Crystal record: AgRa2ReS5O (I4mm)

AgRa2ReS5O was modelled from NaRa2ReO6 (Fm-3m; itself a constructed crystal) by replacing Na by Ag, then replacing 83.3% of the O by S in an ordered pattern.

The geometry is from r2SCAN (VASP, 520 eV cutoff) under symmetry constraints. Values from PBEsol (VASP), the machine-learned potential PET-MAD-S 1.6 and OFR2 (VASP) follow a separate relaxation.

Computing times, on virtual CPUs of a shared Intel Xeon server
Method | k-points | One run
r2SCAN (VASP) | 7×7×7 | 4.8 min on 4 CPUs
PBEsol (VASP) | 7×7×7 | 3.6 min on 2 CPUs
SCAN (VASP) | 7×7×7 | 8.7 min on 2 CPUs
OFR2 (VASP) | 7×7×7 | 2.6 min on 4 CPUs
HSE06 (VASP) | 4×4×4 | 65 min on 16 CPUs
PET-MAD-S 1.6 | n/a | under 1 s on 1 CPU
One run is the wall time to compute the 10-atom cell from scratch, at fixed geometry with those k-points, plus any analysis of its bands, orbitals and charges, which differs between methods.

The formation energy's elemental references include the S8 molecule. OFR2 is an orbital-free form of r2SCAN, made for metals, which takes the density's Laplacian in place of the kinetic energy density. The density of states is a broadened average over interpolated bands, and can be 20% or more from the value at the Fermi level itself.

The crystal is tetragonal (I4mm). Its primitive cell in POSCAR format:
AgRa2ReS5O
1.0
0 4.8334 4.9013
4.9013 0 4.9013
4.9013 4.8334 0
S O Ag Re Ra
5 1 1 1 2
Direct
0.7289 0.2711 0.2652
0.2652 0.7348 0.7289
0.2476 0.7524 0.2476
0.2652 0.2711 0.7289
0.7289 0.7348 0.2652
0.7301 0.2699 0.7301
0.995 0.005 0.995
0.5435 0.4565 0.5435
0.2478 0.2522 0.2478
0.7478 0.7522 0.7478

Property | Method and value
Formation energy (eV/atom) | r2SCAN gives −1.153, PBEsol gives −1.011, OFR2 gives −1.105
Volume per atom (Å³) | r2SCAN gives 23.22, PBEsol gives 22.08, PET-MAD-S 1.6 gives 23.65, OFR2 gives 22.39
Density of states within 0.4 eV of E_F (states/eV per atom) | r2SCAN gives 0.62, PBEsol gives 0.62, OFR2 gives 0.64

It has no band gap in r2SCAN, and the states at the Fermi level are mainly S p and Re d.

At 0 K, PET-MAD-S 1.6 finds it unstable, with imaginary vibration at the zone centre (down to 98i cm⁻¹). Its r2SCAN energy of mixing from AgRa2ReO6 and AgRa2ReS6 in the Fm-3m structure is −13 meV/atom.